Relaxed structures from a DFT study of one Pd atom on free-standing monolayer h-BN with a 21.8° tilt boundary of pentagons and heptagons, with N-N bonds

They can include metastable forms and reference structures, such as a clean host or a free molecule. Learned potentials proposed many of the starting structures, and made any amorphous part.

A slab (B48N48Pd), relaxed in r2SCAN+rVV10:
97
Lattice="13.253 0 0 0 19.338 0 0 0 14" pbc="T T F"
N 2.939 0.002 5.779
N 9.553 0.003 5.782
N 11.787 0.717 5.937
B 3.798 1.109 5.921
B 10.415 1.11 5.912
B 3.798 18.232 5.895
B 10.417 18.233 5.897
N 11.79 18.625 5.939
N 5.171 0.716 5.972
N 5.171 18.625 5.957
B 8.161 0.001 6.05
N 3.305 16.937 6.098
N 9.927 16.942 6.116
B 12.809 17.646 6.141
N 0.965 17.952 6.136
B 1.548 19.32 6.083
N 0.96 1.373 6.163
N 7.595 1.362 6.222
B 6.185 1.684 6.214
B 12.79 1.688 6.215
N 3.31 2.401 6.156
N 9.926 2.397 6.167
B 1.877 16.801 6.227
B 6.185 17.654 6.178
N 7.594 17.976 6.194
B 1.889 2.532 6.341
B 8.502 2.522 6.323
N 12.313 16.27 6.33
B 8.502 16.815 6.27
N 5.692 3.059 6.421
N 12.311 3.067 6.41
B 4.281 3.407 6.449
B 10.899 3.408 6.449
B 4.278 15.927 6.376
B 10.902 15.927 6.374
N 5.69 16.276 6.358
N 1.406 15.466 6.502
N 8.033 15.478 6.544
N 1.406 3.867 6.601
N 8.033 3.855 6.619
B 6.621 15.202 6.601
B 13.246 15.194 6.568
B 6.622 4.131 6.675
B 13.246 4.138 6.657
N 3.796 14.609 6.692
N 10.421 14.611 6.698
N 3.797 4.721 6.783
N 10.42 4.721 6.781
B 2.361 4.928 6.847
B 2.36 14.404 6.754
B 8.986 14.411 6.777
B 8.985 4.922 6.857
B 4.746 13.549 6.949
B 11.372 13.548 6.943
N 6.152 13.86 6.892
N 12.778 13.856 6.87
N 6.152 5.472 6.97
N 12.778 5.477 6.953
B 4.747 5.783 7.029
B 11.372 5.785 7.02
N 1.88 13.101 7.12
N 8.507 13.105 7.136
N 1.88 6.234 7.201
N 8.506 6.23 7.211
B 0.459 6.531 7.242
B 0.459 12.805 7.17
B 7.085 12.809 7.187
B 7.085 6.527 7.255
N 4.282 7.122 7.326
N 10.908 7.123 7.321
N 4.282 12.214 7.263
N 10.908 12.214 7.262
B 2.854 12.084 7.428
B 9.481 12.086 7.433
B 2.855 7.256 7.489
B 9.481 7.254 7.491
N 6.602 7.88 7.544
N 13.228 7.882 7.536
B 5.192 8.265 7.503
B 11.818 8.266 7.497
B 5.192 11.075 7.468
B 11.818 11.075 7.462
N 6.602 11.46 7.499
N 13.228 11.459 7.489
N 4.642 9.672 7.622
N 11.268 9.672 7.617
B 9.828 9.674 7.85
B 0.971 10.504 7.832
B 7.598 10.504 7.837
N 2.37 8.499 7.925
N 8.997 8.499 7.924
B 0.971 8.845 7.855
B 7.598 8.844 7.859
B 3.202 9.675 7.852
N 2.37 10.851 7.891
N 8.997 10.851 7.893
Pd 1.122 0.925 8.221

A slab (B48N48Pd), relaxed in r2SCAN+rVV10:
97
Lattice="13.253 0 0 0 19.338 0 0 0 14" pbc="T T F"
N 2.929 0.005 5.687
N 5.168 0.722 5.844
B 3.794 1.117 5.787
B 3.791 18.24 5.84
B 10.417 18.218 5.769
N 11.794 18.601 5.841
N 9.56 19.333 5.824
N 9.925 16.914 5.884
N 5.164 18.631 5.881
B 1.537 0.01 5.966
N 3.305 2.412 5.999
B 8.155 19.331 6.005
B 10.408 1.069 6.138
N 0.982 1.369 6.119
B 6.181 1.686 6.116
B 8.5 16.799 6.091
N 3.3 16.953 6.081
B 12.816 17.631 6.067
B 6.18 17.653 6.075
N 0.963 17.979 6.128
N 7.591 17.964 6.057
N 11.79 0.653 6.193
N 7.587 1.353 6.189
B 1.88 2.534 6.177
B 10.902 15.908 6.188
N 12.318 16.254 6.193
B 1.875 16.821 6.216
B 12.831 1.668 6.348
N 9.926 2.367 6.305
B 8.498 2.509 6.336
N 5.69 3.067 6.294
B 4.277 3.418 6.298
B 4.274 15.937 6.33
N 5.686 16.278 6.271
N 12.315 3.063 6.414
N 8.031 15.467 6.386
B 10.905 3.396 6.483
N 1.409 3.867 6.481
N 10.421 14.599 6.533
B 6.619 15.2 6.488
B 13.248 15.19 6.479
N 1.405 15.48 6.469
N 8.029 3.856 6.551
B 6.619 4.139 6.562
B 13.249 4.142 6.581
N 3.796 4.733 6.628
B 8.985 14.4 6.623
N 3.794 14.621 6.648
N 10.42 4.725 6.727
B 2.36 4.935 6.707
B 2.359 14.417 6.714
B 8.984 4.924 6.784
N 6.151 5.483 6.838
B 11.372 13.543 6.817
N 6.151 13.863 6.796
N 12.778 13.852 6.772
N 12.778 5.487 6.852
B 4.745 5.795 6.885
B 11.373 5.793 6.932
B 4.745 13.556 6.881
N 8.507 13.103 7.011
N 1.882 6.243 7.067
N 8.504 6.238 7.107
B 0.461 6.541 7.122
B 7.084 6.536 7.138
N 10.908 12.214 7.149
B 0.459 12.808 7.097
B 7.085 12.81 7.079
N 1.879 13.11 7.066
N 4.282 7.132 7.191
N 10.907 7.132 7.22
N 4.281 12.222 7.193
B 9.48 12.086 7.321
B 2.855 7.263 7.359
B 9.48 7.262 7.389
N 6.6 7.889 7.431
N 13.229 7.891 7.422
B 5.191 8.272 7.386
B 11.818 8.273 7.393
B 5.191 11.08 7.377
B 11.818 11.078 7.367
N 6.601 11.464 7.399
N 13.227 11.463 7.412
B 2.854 12.091 7.365
N 4.641 9.678 7.521
N 11.267 9.678 7.52
B 7.598 10.509 7.738
N 2.371 8.501 7.812
N 8.995 8.505 7.825
B 0.972 8.849 7.753
B 7.596 8.85 7.757
B 3.201 9.678 7.756
B 9.827 9.68 7.753
B 0.971 10.507 7.753
N 2.37 10.854 7.817
N 8.996 10.857 7.795
Pd 12.082 0.883 8.314

A slab (B48N48Pd), relaxed in r2SCAN+rVV10:
97
Lattice="13.253 0 0 0 19.338 0 0 0 14" pbc="T T F"
Pd 11.876 17.954 4.956
N 9.551 0.001 6.79
B 10.417 18.203 6.777
N 2.936 -0.002 6.886
N 11.815 18.636 6.924
B 3.798 1.108 6.999
B 3.799 18.233 7.049
N 5.171 0.716 7.059
N 11.784 0.707 7.143
B 10.406 1.085 7.079
N 5.171 18.625 7.092
B 1.542 19.335 7.145
B 8.17 19.332 7.128
N 3.304 2.4 7.223
N 9.931 16.938 7.196
B 12.828 17.628 7.208
N 0.969 1.359 7.293
B 6.188 1.678 7.316
B 12.814 1.675 7.347
N 3.308 16.949 7.309
B 6.191 17.659 7.324
N 0.976 17.976 7.32
N 7.601 17.975 7.298
N 7.596 1.35 7.35
N 9.927 2.362 7.392
B 1.879 2.522 7.388
B 1.883 16.82 7.447
B 8.514 16.819 7.403
B 8.5 2.504 7.488
N 5.692 3.056 7.509
B 4.279 3.405 7.522
B 10.902 15.942 7.545
N 5.696 16.288 7.55
N 12.317 16.278 7.522
N 12.317 3.04 7.587
B 10.903 3.377 7.648
B 4.284 15.942 7.592
N 1.409 3.851 7.698
N 1.41 15.489 7.742
N 8.041 15.496 7.746
N 8.033 3.842 7.758
B 6.622 4.126 7.779
B 13.25 4.121 7.798
B 6.629 15.219 7.809
B 13.249 15.214 7.801
N 3.798 4.719 7.855
B 2.362 4.92 7.932
N 3.8 14.629 7.924
N 10.425 14.637 7.925
N 10.424 4.698 7.953
B 8.987 4.906 8.002
B 2.364 14.426 7.991
B 8.991 14.431 7.995
N 6.154 5.47 8.06
N 12.78 5.461 8.091
B 4.748 5.783 8.108
N 6.158 13.879 8.109
N 12.781 13.877 8.11
B 11.375 5.77 8.166
B 4.752 13.566 8.166
B 11.375 13.571 8.172
N 1.883 6.227 8.291
N 8.508 6.221 8.327
N 1.884 13.118 8.346
B 0.462 6.523 8.352
B 7.087 6.523 8.354
N 4.285 7.121 8.408
N 10.912 7.114 8.447
B 0.462 12.821 8.391
B 7.091 12.823 8.39
N 8.511 13.122 8.352
N 4.287 12.225 8.458
N 10.912 12.229 8.467
B 9.483 7.247 8.605
B 2.857 7.252 8.573
N 6.604 7.877 8.641
N 13.231 7.876 8.643
B 5.195 8.264 8.604
B 11.82 8.261 8.62
B 5.196 11.08 8.63
B 11.821 11.082 8.637
B 2.859 12.093 8.621
B 9.485 12.095 8.628
N 4.647 9.671 8.746
N 6.606 11.467 8.67
N 13.231 11.466 8.674
N 11.273 9.67 8.756
N 2.373 8.493 9.013
N 8.998 8.495 9.024
B 0.975 8.839 8.961
B 7.6 8.84 8.964
B 3.206 9.669 8.97
B 9.831 9.67 8.978
B 0.975 10.499 8.979
B 7.601 10.5 8.978
N 2.374 10.844 9.042
N 8.999 10.845 9.044

A slab (B48N48Pd), relaxed in r2SCAN+rVV10:
97
Lattice="13.253 0 0 0 19.338 0 0 0 14" pbc="T T F"
Pd 0.807 18.165 5.07
N 2.944 -0.001 6.727
N 9.551 -0.001 6.835
B 1.523 0.013 6.894
B 3.799 1.108 6.874
B 10.415 1.106 6.944
B 3.797 18.233 6.917
N 5.17 0.714 6.971
N 11.787 0.713 6.988
B 10.411 18.231 6.966
N 5.169 18.625 6.999
N 11.779 18.626 7.016
B 8.157 -0.001 7.089
N 0.966 1.381 7.124
N 3.304 2.403 7.084
B 12.798 17.634 7.139
N 7.591 1.362 7.23
B 6.183 1.685 7.205
B 12.811 1.691 7.159
N 9.924 2.397 7.153
B 1.876 2.532 7.23
N 3.31 16.941 7.16
N 9.922 16.937 7.177
B 6.183 17.656 7.238
N 0.971 17.962 7.192
N 7.591 17.975 7.247
B 8.5 2.522 7.309
B 1.886 16.791 7.267
B 8.499 16.814 7.335
N 5.688 3.062 7.381
N 12.313 3.067 7.356
B 4.275 3.409 7.389
B 10.901 3.41 7.41
B 10.898 15.921 7.427
N 5.69 16.279 7.435
N 12.31 16.259 7.365
N 1.406 3.865 7.528
B 4.279 15.932 7.454
N 8.03 3.858 7.583
B 6.618 4.134 7.634
B 13.247 4.14 7.597
B 13.244 15.191 7.622
N 1.406 15.466 7.568
N 8.03 15.478 7.617
N 3.794 4.724 7.718
N 10.42 4.724 7.736
B 6.619 15.204 7.68
B 2.358 4.928 7.783
B 8.984 4.924 7.816
B 2.359 14.406 7.83
B 8.983 14.41 7.846
N 3.795 14.615 7.773
N 10.419 14.608 7.759
N 6.15 5.475 7.924
N 12.777 5.478 7.902
N 12.777 13.853 7.929
B 4.744 5.785 7.979
B 11.372 5.787 7.977
B 11.37 13.545 8
B 4.745 13.552 8.024
N 6.15 13.863 7.968
N 1.879 6.232 8.151
N 8.505 6.23 8.173
B 0.458 6.529 8.2
B 7.084 6.527 8.22
B 0.458 12.803 8.229
N 1.879 13.101 8.189
N 8.505 13.104 8.203
N 4.28 7.121 8.29
N 10.907 7.121 8.292
N 4.281 12.213 8.322
N 10.907 12.21 8.311
B 7.084 12.807 8.252
B 2.853 7.25 8.455
B 9.48 7.25 8.466
N 6.6 7.876 8.526
N 13.227 7.877 8.513
B 5.19 8.26 8.49
B 11.817 8.261 8.484
B 5.19 11.071 8.507
B 11.817 11.069 8.496
N 6.6 11.455 8.546
N 13.227 11.453 8.532
B 2.853 12.08 8.486
B 9.48 12.08 8.486
N 4.64 9.665 8.634
N 11.267 9.664 8.63
N 2.368 8.487 8.911
N 8.996 8.488 8.918
B 0.97 8.834 8.851
B 7.597 8.834 8.859
B 3.2 9.663 8.864
B 9.827 9.664 8.865
B 0.97 10.493 8.861
B 7.597 10.494 8.869
N 2.368 10.839 8.928
N 8.996 10.84 8.93

A slab (B48N48Pd), relaxed in r2SCAN+rVV10:
97
Lattice="13.253 0 0 0 19.338 0 0 0 14" pbc="T T F"
Pd 0.796 1.153 5.069
N 2.936 19.323 6.73
N 9.542 19.324 6.839
B 3.789 1.091 6.914
B 3.79 18.215 6.884
B 1.515 19.311 6.897
N 5.16 0.699 6.998
N 11.77 0.697 7.019
B 10.403 1.092 6.968
B 10.406 18.217 6.951
N 5.162 18.609 6.978
N 11.779 18.61 6.993
B 12.79 1.689 7.138
N 3.296 16.921 7.099
N 0.958 17.943 7.133
B 8.149 19.324 7.093
N 7.583 1.348 7.248
N 0.962 1.363 7.189
B 6.174 1.668 7.236
N 3.301 2.384 7.152
N 9.914 2.386 7.176
B 1.868 16.792 7.243
N 9.916 16.926 7.164
B 6.174 17.64 7.215
B 12.803 17.633 7.168
N 7.583 17.962 7.238
B 1.878 2.534 7.261
B 8.491 2.51 7.333
B 8.491 16.802 7.32
N 5.681 3.046 7.429
N 12.302 3.065 7.361
B 4.271 3.393 7.446
B 10.89 3.403 7.424
B 4.266 15.916 7.405
B 10.893 15.914 7.422
N 5.679 16.262 7.395
N 12.305 16.257 7.368
N 1.398 15.46 7.545
N 8.022 3.846 7.612
N 1.397 3.859 7.561
B 13.236 4.133 7.617
B 6.61 15.19 7.649
B 13.239 15.185 7.612
N 8.022 15.466 7.597
B 6.611 4.121 7.674
N 3.786 14.601 7.736
N 3.787 4.71 7.764
N 10.41 4.716 7.755
B 2.351 4.919 7.822
B 8.975 4.914 7.842
B 2.35 14.397 7.801
B 8.976 14.4 7.83
N 10.412 14.6 7.75
N 12.768 5.471 7.923
N 6.141 13.85 7.94
N 12.769 13.846 7.917
N 6.142 5.462 7.962
B 4.736 5.773 8.017
B 11.362 5.779 7.996
B 4.736 13.54 7.995
B 11.363 13.538 7.992
N 1.871 6.224 8.183
N 8.496 6.221 8.199
B 0.449 6.522 8.224
B 7.075 6.517 8.248
B 0.45 12.796 8.215
B 7.075 12.798 8.234
N 1.871 13.093 8.169
N 8.497 13.094 8.188
N 4.272 7.111 8.318
N 10.898 7.114 8.309
N 4.272 12.204 8.304
N 10.899 12.203 8.305
B 2.845 7.244 8.481
B 9.471 7.243 8.484
N 6.592 7.868 8.545
N 13.218 7.87 8.53
B 5.182 8.253 8.507
B 11.808 8.255 8.497
B 5.182 11.063 8.5
B 11.809 11.063 8.494
N 6.592 11.447 8.537
N 13.219 11.447 8.525
B 2.844 12.074 8.469
B 9.472 12.074 8.478
N 4.632 9.658 8.639
N 11.259 9.659 8.635
N 2.36 8.483 8.927
N 8.987 8.483 8.931
B 0.961 8.83 8.863
B 7.589 8.829 8.871
B 3.191 9.659 8.869
B 9.819 9.659 8.87
B 0.961 10.489 8.859
B 7.588 10.488 8.867
N 2.36 10.836 8.922
N 8.987 10.835 8.927

A slab (B48N48Pd), relaxed in r2SCAN+rVV10:
97
Lattice="13.253 0 0 0 19.338 0 0 0 14" pbc="T T F"
N 2.375 8.479 4.912
N 8.985 8.481 4.902
B 0.976 8.826 4.943
B 9.82 9.656 4.934
B 0.976 10.486 4.925
N 2.375 10.832 4.886
N 8.985 10.83 4.879
B 7.589 8.825 4.976
B 3.206 9.656 4.964
B 7.589 10.487 4.96
N 11.266 9.657 5.126
N 13.227 7.859 5.229
B 11.814 8.241 5.25
N 4.646 9.657 5.192
B 11.814 11.075 5.225
N 13.227 11.457 5.195
B 9.473 12.095 5.241
B 2.856 7.229 5.336
B 9.473 7.222 5.282
N 6.597 7.853 5.283
B 5.19 8.243 5.325
B 5.19 11.073 5.301
N 6.597 11.463 5.252
B 2.856 12.088 5.292
N 10.904 7.088 5.414
N 10.904 12.231 5.372
N 8.501 6.189 5.549
B 0.459 6.504 5.511
B 7.081 6.492 5.543
N 4.283 7.096 5.509
N 4.283 12.223 5.467
B 0.459 12.815 5.46
B 7.081 12.827 5.497
N 1.881 13.12 5.539
N 8.501 13.131 5.497
N 1.88 6.2 5.595
B 11.366 13.581 5.635
B 11.366 5.74 5.689
B 4.747 13.569 5.749
N 12.776 13.877 5.693
N 6.152 5.433 5.838
N 12.775 5.445 5.751
B 4.747 5.751 5.8
N 6.152 13.888 5.785
B 8.978 14.449 5.82
N 10.412 4.668 5.928
B 8.978 4.872 5.875
B 2.358 14.426 5.92
N 10.412 14.653 5.869
B 2.358 4.895 5.978
N 3.795 14.632 6.002
B 13.246 15.198 6.044
N 8.037 3.799 6.134
B 6.623 4.086 6.124
B 13.246 4.123 6.1
N 3.795 4.689 6.06
B 6.623 15.234 6.073
N 8.037 15.522 6.083
N 1.401 3.839 6.245
N 1.401 15.482 6.189
B 10.888 3.372 6.333
B 10.888 15.948 6.281
N 12.307 16.237 6.337
N 5.691 3.022 6.423
N 12.306 3.083 6.388
B 4.273 3.375 6.409
B 4.273 15.944 6.359
N 5.691 16.297 6.378
B 8.515 16.844 6.443
B 8.515 2.474 6.482
B 1.855 2.514 6.622
B 1.855 16.802 6.58
N 9.935 16.975 6.63
B 6.193 17.668 6.627
N 7.615 17.99 6.638
N 7.615 1.325 6.66
B 6.193 1.647 6.654
N 9.934 2.341 6.671
N 3.288 2.382 6.74
N 3.288 16.934 6.697
N 0.918 17.929 6.848
N 5.156 0.701 6.912
N 0.917 1.383 6.873
N 5.156 18.611 6.899
B 8.228 19.325 6.894
B 3.777 1.092 6.983
B 12.781 1.846 7.004
B 12.782 17.465 6.971
B 3.777 18.22 6.962
B 1.477 19.324 7.001
N 2.905 19.323 7.136
B 10.429 1.174 7.335
B 10.43 18.131 7.313
N 9.605 19.321 7.368
N 11.783 1.229 7.81
N 11.783 18.069 7.786
Pd 12.366 19.305 9.121

A slab (B48N48Pd), relaxed in r2SCAN+rVV10:
97
Lattice="13.253 0 0 0 19.338 0 0 0 14" pbc="T T F"
Pd 12.377 -0.002 4.882
N 11.794 1.246 6.206
N 11.794 18.087 6.205
N 9.616 19.336 6.636
B 10.44 1.188 6.68
B 10.44 18.145 6.679
N 2.916 19.336 6.869
B 3.788 1.103 7.032
B 12.792 1.858 7.016
B 12.792 17.475 7.015
B 3.788 18.231 7.033
B 1.488 19.336 7.003
N 5.167 0.712 7.099
N 0.929 1.394 7.143
N 0.929 17.939 7.142
N 5.167 18.621 7.099
B 8.239 19.335 7.11
N 3.299 2.391 7.285
N 3.299 16.942 7.285
N 7.626 1.334 7.356
B 6.204 1.656 7.364
N 9.946 2.35 7.354
B 1.866 2.523 7.402
B 1.866 16.81 7.402
N 9.946 16.982 7.351
B 6.204 17.677 7.363
N 7.626 17.999 7.354
B 8.527 2.482 7.543
B 8.526 16.851 7.54
N 5.702 3.029 7.604
N 12.318 3.09 7.641
B 4.284 3.382 7.62
B 4.284 15.951 7.619
N 12.317 16.242 7.638
N 5.702 16.303 7.602
B 10.899 3.379 7.697
B 10.899 15.954 7.694
N 1.412 3.845 7.786
N 1.412 15.487 7.785
N 8.048 3.805 7.898
B 0.004 4.13 7.932
B 6.634 4.092 7.907
B 0.004 15.203 7.929
B 6.634 15.24 7.904
N 8.048 15.527 7.893
N 3.806 4.695 7.973
N 3.806 14.637 7.971
N 10.423 4.674 8.107
B 2.369 4.902 8.055
B 2.369 14.431 8.054
N 10.423 14.658 8.102
B 8.989 4.878 8.159
N 6.163 5.439 8.195
B 4.758 5.758 8.231
B 4.758 13.575 8.228
N 6.163 13.894 8.191
B 8.989 14.454 8.154
N 12.787 5.451 8.282
B 11.377 5.746 8.344
B 11.377 13.586 8.34
N 12.787 13.882 8.279
N 1.892 6.207 8.438
N 1.892 13.126 8.436
N 8.512 6.195 8.485
B 0.47 6.511 8.52
B 7.092 6.499 8.488
N 4.294 7.103 8.518
N 4.294 12.23 8.516
B 0.47 12.821 8.517
B 7.092 12.833 8.483
N 8.512 13.137 8.479
N 10.915 7.095 8.614
N 10.915 12.237 8.61
B 2.867 7.237 8.692
B 9.484 7.229 8.747
N 6.608 7.861 8.74
B 5.201 8.251 8.694
B 5.201 11.081 8.692
N 6.608 11.471 8.737
B 2.867 12.095 8.69
B 9.484 12.103 8.742
N 13.238 7.867 8.794
B 11.825 8.249 8.769
N 4.656 9.666 8.814
B 11.825 11.084 8.767
N 13.238 11.465 8.792
N 11.277 9.666 8.88
B 7.6 8.835 9.04
B 3.217 9.666 9.042
B 7.6 10.497 9.038
N 2.386 8.49 9.108
N 8.996 8.491 9.118
B 0.987 8.836 9.073
B 9.831 9.666 9.072
B 0.987 10.496 9.072
N 2.386 10.843 9.106
N 8.996 10.841 9.115

A slab (B48N48Pd), relaxed in r2SCAN+rVV10:
97
Lattice="13.253 0 0 0 19.338 0 0 0 14" pbc="T T F"
Pd 12.371 19.302 4.872
N 11.786 1.234 6.174
N 11.787 18.075 6.216
B 10.432 1.182 6.649
N 9.608 19.328 6.625
B 10.433 18.139 6.688
N 2.909 19.332 6.857
B 3.78 1.101 7.004
B 12.784 1.857 6.976
B 12.785 17.474 7.033
B 3.78 18.229 7.037
B 1.48 19.334 6.992
N 5.159 0.711 7.077
N 0.92 1.394 7.111
N 5.159 18.621 7.098
B 8.231 19.334 7.098
N 3.292 2.393 7.24
N 0.921 17.939 7.152
N 7.618 1.336 7.325
B 6.196 1.659 7.33
N 9.937 2.354 7.305
N 3.292 16.944 7.307
B 1.858 2.526 7.357
B 1.858 16.813 7.424
N 9.939 16.986 7.378
B 6.196 17.679 7.373
N 7.619 18.001 7.361
B 8.518 2.486 7.496
N 5.694 3.035 7.555
N 12.309 3.097 7.585
B 4.276 3.387 7.569
B 10.891 3.386 7.639
B 4.277 15.956 7.647
N 5.695 16.308 7.627
B 8.519 16.855 7.563
N 1.404 3.852 7.731
B 10.892 15.96 7.73
N 12.31 16.248 7.672
N 8.04 3.812 7.841
N 1.404 15.493 7.82
B 6.626 4.099 7.853
B 13.249 4.137 7.874
N 3.798 4.702 7.917
B 6.626 15.247 7.936
N 8.04 15.534 7.928
N 10.415 4.682 8.045
B 2.361 4.908 7.999
N 3.798 14.644 8.007
B 13.25 15.21 7.967
B 8.982 4.886 8.099
N 6.155 5.446 8.14
B 2.362 14.438 8.09
N 10.415 14.667 8.145
N 12.778 5.458 8.224
B 4.75 5.764 8.179
N 6.156 13.901 8.226
B 8.982 14.462 8.194
B 11.369 5.753 8.287
B 4.75 13.581 8.261
N 12.779 13.889 8.32
N 1.884 6.213 8.385
N 8.504 6.202 8.428
B 7.084 6.505 8.437
B 11.369 13.594 8.379
B 0.462 6.517 8.469
N 4.286 7.108 8.475
N 4.286 12.234 8.541
B 7.084 12.839 8.515
N 1.884 13.132 8.473
N 8.504 13.144 8.518
N 10.908 7.1 8.568
B 2.859 7.241 8.649
N 10.908 12.243 8.64
B 0.463 12.828 8.552
B 9.476 7.234 8.7
N 6.6 7.865 8.704
B 5.193 8.254 8.665
B 11.817 8.252 8.739
B 5.194 11.085 8.704
B 2.86 12.099 8.717
N 13.23 7.871 8.758
N 4.649 9.668 8.805
B 11.817 11.087 8.782
N 6.6 11.474 8.756
N 13.23 11.468 8.813
B 9.476 12.107 8.771
N 11.269 9.668 8.872
B 7.592 8.835 9.017
B 3.209 9.666 9.033
B 7.592 10.497 9.044
N 2.378 8.488 9.078
N 8.988 8.491 9.087
B 0.979 8.836 9.05
B 9.823 9.666 9.064
B 0.98 10.495 9.078
N 2.379 10.842 9.119
N 8.989 10.84 9.128

A slab (B48N48Pd), relaxed in r2SCAN+rVV10:
97
Lattice="13.253 0 0 0 19.338 0 0 0 14" pbc="T T F"
N 2.932 0 5.774
N 9.547 -0.001 5.773
N 5.164 0.715 5.945
N 11.784 0.715 5.933
B 3.791 1.108 5.887
B 10.411 1.107 5.889
B 3.791 18.231 5.916
B 10.408 18.23 5.905
N 11.78 18.623 5.932
B 8.155 0.001 6.043
N 5.164 18.624 5.963
B 1.541 0.021 6.084
N 0.959 1.387 6.139
B 12.802 1.693 6.141
N 3.298 2.402 6.096
N 9.92 2.398 6.109
N 7.588 1.364 6.187
B 6.179 1.686 6.17
B 1.87 2.538 6.229
N 3.304 16.941 6.158
N 9.92 16.944 6.165
B 6.179 17.657 6.21
B 12.783 17.653 6.215
N 0.953 17.969 6.168
N 7.588 17.979 6.218
B 8.496 2.525 6.265
N 12.307 3.07 6.331
B 1.883 16.81 6.349
B 8.496 16.819 6.322
N 5.684 3.064 6.352
B 4.271 3.412 6.372
B 10.895 3.412 6.373
B 10.892 15.933 6.449
N 5.686 16.282 6.421
N 12.304 16.274 6.412
N 1.4 3.873 6.504
N 8.026 3.861 6.541
B 4.274 15.935 6.452
B 6.614 4.138 6.597
B 13.24 4.144 6.57
N 1.399 15.475 6.609
N 8.027 15.487 6.621
N 3.789 4.73 6.69
N 10.414 4.728 6.698
B 6.615 15.21 6.677
B 13.24 15.203 6.662
B 2.353 4.935 6.754
B 8.979 4.928 6.776
N 3.79 14.622 6.79
N 10.413 14.62 6.784
N 6.145 5.479 6.889
N 12.771 5.483 6.872
B 4.74 5.79 6.946
B 11.365 5.791 6.944
B 2.354 14.414 6.855
B 8.978 14.419 6.859
B 4.74 13.559 7.033
B 11.365 13.556 7.024
N 6.146 13.87 6.973
N 12.771 13.864 6.958
N 1.874 6.239 7.12
N 8.5 6.234 7.136
B 0.452 6.534 7.17
B 7.079 6.531 7.185
B 0.452 12.81 7.247
N 1.874 13.107 7.208
N 8.5 13.112 7.214
N 4.276 7.126 7.26
N 10.902 7.125 7.261
N 4.276 12.219 7.328
N 10.901 12.218 7.323
B 7.079 12.814 7.256
B 2.848 7.256 7.426
B 9.474 7.254 7.432
N 6.595 7.88 7.496
N 13.221 7.881 7.488
B 5.185 8.265 7.465
B 11.811 8.265 7.461
B 5.185 11.075 7.502
B 11.811 11.074 7.498
N 6.595 11.46 7.543
N 13.221 11.458 7.538
B 2.848 12.085 7.493
B 9.474 12.087 7.492
N 4.636 9.668 7.62
N 11.262 9.668 7.616
B 0.965 8.836 7.831
B 7.591 8.836 7.834
B 3.195 9.665 7.85
B 9.821 9.666 7.848
N 2.363 8.489 7.888
N 8.99 8.489 7.889
B 0.965 10.495 7.856
B 7.591 10.496 7.857
N 2.364 10.841 7.926
N 8.99 10.841 7.924
Pd 1.139 18.397 8.227

A slab (B48N48Pd), relaxed in r2SCAN+rVV10:
97
Lattice="13.253 0 0 0 19.338 0 0 0 14" pbc="T T F"
N 2.927 19.316 5.787
N 9.541 19.317 5.79
N 11.775 0.696 5.926
B 3.786 1.088 5.895
B 10.403 1.089 5.887
B 3.786 18.212 5.937
B 10.406 18.213 5.941
N 5.159 0.696 5.956
N 5.159 18.605 5.982
N 11.779 18.605 5.971
N 0.948 1.356 6.144
N 3.298 2.386 6.1
N 9.915 2.382 6.112
B 1.536 19.303 6.099
B 8.149 19.321 6.06
N 7.583 1.347 6.198
B 6.173 1.669 6.181
B 12.778 1.673 6.184
N 3.293 16.924 6.182
N 9.915 16.929 6.198
B 6.173 17.64 6.231
B 12.797 17.632 6.201
N 0.954 17.938 6.19
N 7.583 17.962 6.241
B 1.878 2.519 6.293
B 8.49 2.508 6.274
B 1.865 16.789 6.309
B 8.491 16.803 6.348
N 5.68 3.048 6.362
N 12.299 3.055 6.352
B 4.268 3.395 6.384
B 10.887 3.397 6.385
N 5.679 16.265 6.442
N 12.302 16.26 6.421
N 1.394 3.857 6.535
B 4.266 15.918 6.469
B 10.89 15.918 6.471
N 8.022 3.845 6.554
B 6.61 4.121 6.61
B 13.234 4.129 6.592
N 1.395 15.458 6.603
N 8.021 15.471 6.644
N 3.785 4.711 6.711
N 10.408 4.712 6.711
B 6.609 15.194 6.697
B 13.235 15.187 6.669
B 2.349 4.919 6.777
B 8.973 4.912 6.788
N 3.784 14.602 6.794
N 10.409 14.605 6.806
N 6.14 5.462 6.903
N 12.765 5.468 6.887
B 2.348 14.397 6.857
B 8.974 14.404 6.882
B 4.735 5.773 6.964
B 11.36 5.775 6.958
B 4.735 13.54 7.043
B 11.36 13.54 7.042
N 12.766 13.848 6.972
N 6.14 13.853 6.99
N 1.868 6.224 7.137
N 8.494 6.219 7.148
B 0.447 6.519 7.186
B 7.073 6.515 7.198
N 1.869 13.091 7.217
N 8.495 13.096 7.236
N 4.271 7.109 7.277
N 10.896 7.11 7.274
N 4.271 12.201 7.34
N 10.896 12.202 7.343
B 0.447 12.795 7.26
B 7.074 12.798 7.276
B 2.843 7.24 7.442
B 9.469 7.238 7.444
N 6.59 7.863 7.509
N 13.216 7.866 7.503
B 5.18 8.248 7.48
B 11.806 8.249 7.475
B 5.18 11.059 7.517
B 11.806 11.059 7.514
B 2.843 12.069 7.505
B 9.469 12.071 7.513
N 4.631 9.652 7.635
N 11.256 9.652 7.632
N 6.59 11.444 7.561
N 13.216 11.442 7.553
B 0.959 8.82 7.846
B 7.586 8.82 7.848
N 2.358 8.473 7.903
N 8.985 8.473 7.903
B 3.19 9.65 7.865
B 9.816 9.65 7.864
B 0.96 10.479 7.871
B 7.586 10.479 7.874
N 2.358 10.825 7.941
N 8.985 10.825 7.942
Pd 1.135 0.964 8.213
